Relaxed structures: P63/mmc Ti2AlC(0001) on Cmcm BaZnOS(010)

12 cells of Ti2AlC(0001) on 4 of BaZnOS(010), with [11-20] along [001]; the film is strained by −0.2% and −0.8% in the plane and +0.3% along its normal. The learned potential PET-MAD placed the film on the substrate, for up to three pairs of terminations. DFT then relaxed up to 6 Å on each side of the interface, with the rest of the substrate held and the rest of the film rigid, and the same atoms of each slab alone.

The interface (24 Al, 24 Ba, 24 C, 24 O, 24 S, 48 Ti and 24 Zn atoms), relaxed in r2SCAN+rVV10:
192
Lattice="0 6.0943 0 -15.7278 0 0 0 0 44.8" pbc="T T F"
S -13.763 1.525 6.777
S -9.831 1.525 6.777
S -5.899 1.525 6.777
S -1.967 1.525 6.777
Zn -11.798 1.521 7.945
Zn -7.866 1.521 7.945
Zn -3.934 1.521 7.945
Zn -0.002 1.521 7.945
Ba -13.76 4.568 7.945
Ba -9.828 4.568 7.945
Ba -5.896 4.568 7.945
Ba -1.965 4.568 7.945
O -11.8 3.073 9.239
O -7.868 3.073 9.239
O -3.936 3.073 9.239
O -0.004 3.073 9.239
O -11.799 6.058 9.229
O -7.867 6.058 9.229
O -3.935 6.058 9.229
O -0.003 6.058 9.229
Zn -11.796 4.57 10.527
Zn -7.864 4.57 10.527
Zn -3.932 4.57 10.527
Zn 0 4.57 10.527
Ba -13.758 1.526 10.583
Ba -9.826 1.526 10.583
Ba -5.894 1.526 10.583
Ba -1.962 1.526 10.583
S -13.762 4.571 11.723
S -9.83 4.571 11.723
S -5.898 4.571 11.723
S -1.966 4.571 11.723
S -11.796 1.524 13.175
S -7.864 1.524 13.175
S -3.932 1.524 13.175
S 0 1.524 13.175
Ba -11.796 4.571 14.287
Ba -7.864 4.571 14.287
Ba -3.932 4.571 14.287
Ba 0 4.571 14.287
Zn -13.762 1.524 14.394
Zn -9.83 1.524 14.394
Zn -5.898 1.524 14.394
Zn -1.966 1.524 14.394
O -13.762 0 15.658
O -9.83 0 15.658
O -5.898 0 15.658
O -1.966 0 15.658
O -13.762 3.047 15.658
O -9.83 3.047 15.658
O -5.898 3.047 15.658
O -1.966 3.047 15.658
Zn -13.762 4.571 16.922
Zn -9.83 4.571 16.922
Zn -5.898 4.571 16.922
Zn -1.966 4.571 16.922
Ba -11.796 1.524 17.03
Ba -7.864 1.524 17.03
Ba -3.932 1.524 17.03
Ba 0 1.524 17.03
S -11.796 4.571 18.141
S -7.864 4.571 18.141
S -3.932 4.571 18.141
S 0 4.571 18.141
S -9.817 1.374 19.558
S -13.778 1.524 19.605
S -5.907 1.507 19.611
S -1.987 1.661 19.665
Ba -9.823 4.369 20.578
Zn -11.793 1.293 20.741
Ba -5.878 4.557 20.654
Zn -7.884 1.397 20.812
Zn -3.959 1.57 20.849
Ba -13.874 4.527 20.794
Zn -0.01 1.58 20.862
Ba -1.874 4.678 20.884
O -11.716 5.757 21.932
O -0.016 0.03 21.98
O -7.854 2.944 22.042
O -4.002 0.007 22.086
O -11.796 2.755 22.073
O -7.916 5.917 22.057
O -4.008 3.104 22.185
O -15.662 3.07 22.372
Ba -9.916 1.093 23.334
Ba -13.805 1.309 23.281
Ba -1.982 1.551 23.338
Zn -11.631 4.207 23.266
Zn -7.898 4.408 23.328
Ba -5.948 1.57 23.351
Zn -4.05 4.636 23.42
Zn -15.56 3.783 24.34
S -9.71 3.81 24.711
S -6.053 4.828 24.714
S -2.191 4.907 24.782
S -12.815 5.133 24.924
Ti -11.857 3.525 26.62
Ti -4.002 5.036 26.635
Ti -11.855 0.513 26.677
Ti -6.586 0.475 26.684
Ti -1.375 0.461 26.663
Ti -14.515 1.99 26.688
Ti -9.219 2.004 26.674
Ti -3.996 1.951 26.728
Ti -6.565 3.463 26.696
Ti -1.379 3.468 26.662
Ti -14.482 5.043 26.669
Ti -9.235 5.134 26.694
C -3.116 0.442 27.808
C -13.602 0.478 27.8
C -8.337 0.5 27.831
C -10.961 2.023 27.803
C -0.491 1.976 27.823
C -13.603 3.52 27.778
C -8.351 3.542 27.775
C -3.127 3.502 27.792
C -5.738 5.025 27.828
C -0.519 5.022 27.786
C -10.983 5.059 27.781
C -5.725 1.977 27.861
Ti -4.862 0.444 28.984
Ti -15.355 0.454 28.965
Ti -10.109 0.495 28.972
Ti -12.72 2.012 28.954
Ti -7.489 2.006 28.981
Ti -2.238 1.981 28.973
Ti -15.348 3.515 28.962
Ti -10.105 3.539 28.951
Ti -4.851 3.515 28.984
Ti -12.725 5.044 28.956
Ti -7.483 5.049 28.965
Ti -2.246 5.019 28.958
Al -11.856 0.471 31.237
Al -6.614 0.471 31.237
Al -1.371 0.471 31.237
Al -14.477 1.994 31.237
Al -9.235 1.994 31.237
Al -3.992 1.994 31.237
Al -11.856 3.518 31.237
Al -6.614 3.518 31.237
Al -1.371 3.518 31.237
Al -14.477 5.041 31.237
Al -9.235 5.041 31.237
Al -3.992 5.041 31.237
Ti -15.35 0.471 33.489
Ti -10.107 0.471 33.489
Ti -4.864 0.471 33.489
Ti -12.728 1.995 33.489
Ti -7.486 1.995 33.489
Ti -2.243 1.995 33.489
Ti -15.35 3.518 33.489
Ti -10.107 3.518 33.489
Ti -4.864 3.518 33.489
Ti -12.728 5.042 33.489
Ti -7.486 5.042 33.489
Ti -2.243 5.042 33.489
C -13.6 0.471 34.639
C -8.358 0.471 34.639
C -3.115 0.471 34.639
C -10.979 1.994 34.639
C -5.736 1.994 34.639
C -0.494 1.994 34.639
C -13.6 3.518 34.639
C -8.358 3.518 34.639
C -3.115 3.518 34.639
C -10.979 5.042 34.639
C -5.736 5.042 34.639
C -0.494 5.042 34.639
Ti -11.852 0.471 35.805
Ti -6.609 0.471 35.805
Ti -1.367 0.471 35.805
Ti -14.473 1.995 35.805
Ti -9.23 1.995 35.805
Ti -3.988 1.995 35.805
Ti -11.852 3.518 35.805
Ti -6.609 3.518 35.805
Ti -1.367 3.518 35.805
Ti -14.473 5.042 35.805
Ti -9.23 5.042 35.805
Ti -3.988 5.042 35.805
Al -15.336 0.475 38.045
Al -10.093 0.475 38.045
Al -4.851 0.475 38.045
Al -12.714 1.999 38.045
Al -7.472 1.999 38.045
Al -2.229 1.999 38.045
Al -15.336 3.523 38.045
Al -10.093 3.523 38.045
Al -4.851 3.523 38.045
Al -12.714 5.046 38.045
Al -7.472 5.046 38.045
Al -2.229 5.046 38.045

The strained slab of P63/mmc Ti2AlC(0001) alone (24 Al, 24 C and 48 Ti atoms), relaxed in r2SCAN+rVV10:
96
Lattice="0 6.0943 0 -15.7278 0 0 0 0 25.6" pbc="T T F"
Ti -11.861 0.46 7.111
Ti -6.618 0.46 7.111
Ti -1.376 0.46 7.111
Ti -14.482 1.984 7.111
Ti -9.24 1.984 7.111
Ti -3.997 1.984 7.111
Ti -11.861 3.507 7.111
Ti -6.618 3.507 7.111
Ti -1.376 3.507 7.111
Ti -14.482 5.031 7.111
Ti -9.24 5.031 7.111
Ti -3.997 5.031 7.111
C -13.607 0.46 8.238
C -8.365 0.46 8.238
C -3.122 0.46 8.238
C -10.986 1.984 8.238
C -5.743 1.984 8.238
C -0.501 1.984 8.238
C -13.607 3.507 8.238
C -8.365 3.507 8.238
C -3.122 3.507 8.238
C -10.986 5.031 8.238
C -5.743 5.031 8.238
C -0.501 5.031 8.238
Ti -15.354 0.46 9.413
Ti -10.112 0.46 9.413
Ti -4.869 0.46 9.413
Ti -12.733 1.984 9.413
Ti -7.491 1.984 9.413
Ti -2.248 1.984 9.413
Ti -15.354 3.507 9.413
Ti -10.112 3.507 9.413
Ti -4.869 3.507 9.413
Ti -12.733 5.031 9.413
Ti -7.491 5.031 9.413
Ti -2.248 5.031 9.413
Al -11.867 0.46 11.683
Al -6.624 0.46 11.683
Al -1.381 0.46 11.683
Al -14.488 1.984 11.683
Al -9.245 1.984 11.683
Al -4.003 1.984 11.683
Al -11.867 3.507 11.683
Al -6.624 3.507 11.683
Al -1.381 3.507 11.683
Al -14.488 5.031 11.683
Al -9.245 5.031 11.683
Al -4.003 5.031 11.683
Ti -15.36 0.461 13.935
Ti -10.118 0.461 13.935
Ti -4.875 0.461 13.935
Ti -12.739 1.984 13.935
Ti -7.496 1.984 13.935
Ti -2.254 1.984 13.935
Ti -15.36 3.508 13.935
Ti -10.118 3.508 13.935
Ti -4.875 3.508 13.935
Ti -12.739 5.032 13.935
Ti -7.496 5.032 13.935
Ti -2.254 5.032 13.935
C -13.611 0.46 15.085
C -8.368 0.46 15.085
C -3.126 0.46 15.085
C -10.989 1.984 15.085
C -5.747 1.984 15.085
C -0.504 1.984 15.085
C -13.611 3.507 15.085
C -8.368 3.507 15.085
C -3.126 3.507 15.085
C -10.989 5.031 15.085
C -5.747 5.031 15.085
C -0.504 5.031 15.085
Ti -11.862 0.461 16.251
Ti -6.62 0.461 16.251
Ti -1.377 0.461 16.251
Ti -14.484 1.984 16.251
Ti -9.241 1.984 16.251
Ti -3.998 1.984 16.251
Ti -11.862 3.508 16.251
Ti -6.62 3.508 16.251
Ti -1.377 3.508 16.251
Ti -14.484 5.031 16.251
Ti -9.241 5.031 16.251
Ti -3.998 5.031 16.251
Al -15.346 0.465 18.491
Al -10.104 0.465 18.491
Al -4.861 0.465 18.491
Al -12.725 1.989 18.491
Al -7.482 1.989 18.491
Al -2.24 1.989 18.491
Al -15.346 3.512 18.491
Al -10.104 3.512 18.491
Al -4.861 3.512 18.491
Al -12.725 5.036 18.491
Al -7.482 5.036 18.491
Al -2.24 5.036 18.491

The interface (24 Al, 24 Ba, 24 C, 24 O, 24 S, 48 Ti and 24 Zn atoms), relaxed in r2SCAN+rVV10:
192
Lattice="0 6.0943 0 -15.7278 0 0 0 0 44.8" pbc="T T F"
S -13.763 1.525 6.717
S -9.831 1.525 6.717
S -5.899 1.525 6.717
S -1.967 1.525 6.717
Zn -11.798 1.521 7.885
Zn -7.866 1.521 7.885
Zn -3.934 1.521 7.885
Zn -0.002 1.521 7.885
Ba -13.76 4.568 7.885
Ba -9.828 4.568 7.885
Ba -5.896 4.568 7.885
Ba -1.965 4.568 7.885
O -11.8 3.073 9.179
O -7.868 3.073 9.179
O -3.936 3.073 9.179
O -0.004 3.073 9.179
O -11.799 6.058 9.168
O -7.867 6.058 9.168
O -3.935 6.058 9.168
O -0.003 6.058 9.168
Ba -13.758 1.526 10.523
Ba -9.826 1.526 10.523
Ba -5.894 1.526 10.523
Ba -1.962 1.526 10.523
Zn -11.796 4.57 10.467
Zn -7.864 4.57 10.467
Zn -3.932 4.57 10.467
Zn 0 4.57 10.467
S -13.762 4.571 11.662
S -9.83 4.571 11.662
S -5.898 4.571 11.662
S -1.966 4.571 11.662
S -11.796 1.524 13.114
S -7.864 1.524 13.114
S -3.932 1.524 13.114
S 0 1.524 13.114
Ba -11.796 4.571 14.226
Ba -7.864 4.571 14.226
Ba -3.932 4.571 14.226
Ba 0 4.571 14.226
Zn -13.762 1.524 14.334
Zn -9.83 1.524 14.334
Zn -5.898 1.524 14.334
Zn -1.966 1.524 14.334
O -13.762 0 15.598
O -9.83 0 15.598
O -5.898 0 15.598
O -1.966 0 15.598
O -13.762 3.047 15.598
O -9.83 3.047 15.598
O -5.898 3.047 15.598
O -1.966 3.047 15.598
Zn -13.762 4.571 16.861
Zn -9.83 4.571 16.861
Zn -5.898 4.571 16.861
Zn -1.966 4.571 16.861
Ba -11.796 1.524 16.969
Ba -7.864 1.524 16.969
Ba -3.932 1.524 16.969
Ba 0 1.524 16.969
S -11.796 4.571 18.081
S -7.864 4.571 18.081
S -3.932 4.571 18.081
S 0 4.571 18.081
S -13.759 1.491 19.528
S -1.929 1.519 19.522
S -9.795 1.56 19.521
S -5.897 1.587 19.524
Ba -13.748 4.529 20.642
Ba -9.802 4.619 20.63
Ba -1.937 4.56 20.632
Ba -5.885 4.652 20.637
Zn -11.774 1.522 20.718
Zn -3.911 1.567 20.713
Zn -15.706 1.472 20.776
Zn -7.845 1.619 20.77
O -3.865 0.047 21.95
O -11.789 0.014 21.984
O -7.847 0.11 22.034
O -15.706 2.985 22.038
O -11.731 3.046 21.953
O -3.935 3.08 21.976
O -7.84 3.145 22.063
O -15.705 6.042 22.068
Zn -11.753 4.561 23.212
Zn -3.898 4.627 23.206
Zn -15.697 4.484 23.327
Zn -7.835 4.707 23.322
Ba -13.731 1.448 23.386
Ba -1.948 1.49 23.372
Ba -9.81 1.596 23.374
Ba -5.87 1.653 23.377
S -13.66 4.438 24.436
S -1.996 4.504 24.445
S -5.8 4.77 24.435
S -9.853 4.676 24.457
Al -7.817 0.948 26.803
Al -15.661 2.27 26.814
Al -13.104 3.874 26.803
Al -2.424 3.939 26.792
Al -10.297 5.372 26.792
Al -5.248 5.431 26.802
Al -13.056 0.913 26.886
Al -2.747 0.915 26.863
Al -10.592 2.291 26.868
Al -5.2 2.296 26.886
Al -7.715 3.734 26.921
Al -15.575 5.58 26.909
Ti -11.287 3.888 29.013
Ti -6.032 3.885 29.047
Ti -0.782 3.899 29.012
Ti -13.896 5.427 29.048
Ti -8.649 5.415 29.017
Ti -3.423 5.424 29.015
Ti -11.279 0.823 29.085
Ti -6.046 0.845 29.069
Ti -0.817 0.857 29.084
Ti -13.907 2.372 29.068
Ti -8.682 2.361 29.085
Ti -3.415 2.396 29.076
C -9.531 0.832 30.227
C -14.781 0.851 30.229
C -4.289 0.852 30.218
C -12.152 2.367 30.22
C -6.917 2.367 30.228
C -1.668 2.387 30.222
C -14.777 3.9 30.21
C -9.54 3.896 30.205
C -4.292 3.906 30.214
C -12.156 5.406 30.217
C -6.914 5.412 30.21
C -1.676 5.417 30.203
Ti -13.029 0.843 31.364
Ti -7.785 0.836 31.363
Ti -2.546 0.847 31.359
Ti -15.651 2.383 31.361
Ti -10.41 2.373 31.362
Ti -5.164 2.376 31.363
Ti -13.026 3.892 31.36
Ti -7.79 3.896 31.358
Ti -2.542 3.908 31.357
Ti -15.655 5.417 31.358
Ti -10.406 5.404 31.36
Ti -5.162 5.421 31.359
Al -11.275 0.849 33.645
Al -6.032 0.849 33.645
Al -0.789 0.849 33.645
Al -13.896 2.373 33.645
Al -8.653 2.373 33.645
Al -3.411 2.373 33.645
Al -11.275 3.897 33.645
Al -6.032 3.897 33.645
Al -0.789 3.897 33.645
Al -13.896 5.42 33.645
Al -8.653 5.42 33.645
Al -3.411 5.42 33.645
Ti -13.024 0.846 35.908
Ti -7.781 0.846 35.908
Ti -2.538 0.846 35.908
Ti -15.645 2.369 35.908
Ti -10.402 2.369 35.908
Ti -5.16 2.369 35.908
Ti -13.024 3.893 35.908
Ti -7.781 3.893 35.908
Ti -2.538 3.893 35.908
Ti -15.645 5.417 35.908
Ti -10.402 5.417 35.908
Ti -5.16 5.417 35.908
C -14.773 0.844 37.059
C -9.53 0.844 37.059
C -4.287 0.844 37.059
C -12.151 2.368 37.059
C -6.909 2.368 37.059
C -1.666 2.368 37.059
C -14.773 3.892 37.059
C -9.53 3.892 37.059
C -4.287 3.892 37.059
C -12.151 5.415 37.059
C -6.909 5.415 37.059
C -1.666 5.415 37.059
Ti -11.278 0.844 38.219
Ti -6.036 0.844 38.219
Ti -0.793 0.844 38.219
Ti -13.9 2.368 38.219
Ti -8.657 2.368 38.219
Ti -3.414 2.368 38.219
Ti -11.278 3.891 38.219
Ti -6.036 3.891 38.219
Ti -0.793 3.891 38.219
Ti -13.9 5.415 38.219
Ti -8.657 5.415 38.219
Ti -3.414 5.415 38.219

The strained slab of P63/mmc Ti2AlC(0001) alone (24 Al, 24 C and 48 Ti atoms), relaxed in r2SCAN+rVV10:
96
Lattice="0 6.0943 0 -15.7278 0 0 0 0 25.6" pbc="T T F"
Al -12.943 0.894 7.1
Al -7.701 0.894 7.1
Al -2.458 0.894 7.1
Al -15.565 2.417 7.1
Al -10.322 2.417 7.1
Al -5.079 2.417 7.1
Al -12.943 3.941 7.1
Al -7.701 3.941 7.1
Al -2.458 3.941 7.1
Al -15.565 5.464 7.1
Al -10.322 5.465 7.1
Al -5.08 5.465 7.1
Ti -11.196 0.894 9.333
Ti -5.953 0.894 9.333
Ti -0.71 0.894 9.333
Ti -13.817 2.418 9.333
Ti -8.574 2.418 9.333
Ti -3.332 2.418 9.333
Ti -11.196 3.941 9.333
Ti -5.953 3.941 9.333
Ti -0.71 3.941 9.333
Ti -13.817 5.465 9.333
Ti -8.574 5.465 9.333
Ti -3.332 5.465 9.333
C -14.69 0.894 10.497
C -9.448 0.894 10.497
C -4.205 0.894 10.497
C -12.069 2.418 10.497
C -6.826 2.418 10.497
C -1.584 2.418 10.497
C -14.69 3.941 10.497
C -9.448 3.941 10.497
C -4.205 3.941 10.497
C -12.069 5.465 10.497
C -6.826 5.465 10.497
C -1.584 5.465 10.497
Ti -12.942 0.894 11.638
Ti -7.699 0.894 11.638
Ti -2.457 0.894 11.638
Ti -15.563 2.418 11.638
Ti -10.321 2.418 11.638
Ti -5.078 2.418 11.638
Ti -12.942 3.941 11.638
Ti -7.699 3.941 11.638
Ti -2.457 3.941 11.638
Ti -15.563 5.465 11.638
Ti -10.321 5.465 11.638
Ti -5.078 5.465 11.638
Al -11.191 0.896 13.918
Al -5.949 0.896 13.918
Al -0.706 0.896 13.918
Al -13.813 2.42 13.918
Al -8.57 2.42 13.918
Al -3.328 2.42 13.918
Al -11.191 3.944 13.918
Al -5.949 3.944 13.918
Al -0.706 3.944 13.918
Al -13.813 5.467 13.918
Al -8.57 5.467 13.918
Al -3.328 5.467 13.918
Ti -12.941 0.893 16.18
Ti -7.698 0.893 16.18
Ti -2.455 0.893 16.18
Ti -15.562 2.416 16.18
Ti -10.319 2.416 16.18
Ti -5.077 2.416 16.18
Ti -12.941 3.94 16.18
Ti -7.698 3.94 16.18
Ti -2.455 3.94 16.18
Ti -15.562 5.464 16.18
Ti -10.319 5.464 16.18
Ti -5.077 5.464 16.18
C -14.69 0.892 17.331
C -9.447 0.892 17.331
C -4.204 0.892 17.331
C -12.068 2.415 17.331
C -6.826 2.415 17.331
C -1.583 2.415 17.331
C -14.69 3.939 17.331
C -9.447 3.939 17.331
C -4.204 3.939 17.331
C -12.068 5.462 17.331
C -6.826 5.462 17.331
C -1.583 5.462 17.331
Ti -11.195 0.891 18.491
Ti -5.953 0.891 18.491
Ti -0.71 0.891 18.491
Ti -13.817 2.415 18.491
Ti -8.574 2.415 18.491
Ti -3.331 2.415 18.491
Ti -11.195 3.938 18.491
Ti -5.953 3.938 18.491
Ti -0.71 3.938 18.491
Ti -13.817 5.462 18.491
Ti -8.574 5.462 18.491
Ti -3.331 5.462 18.491
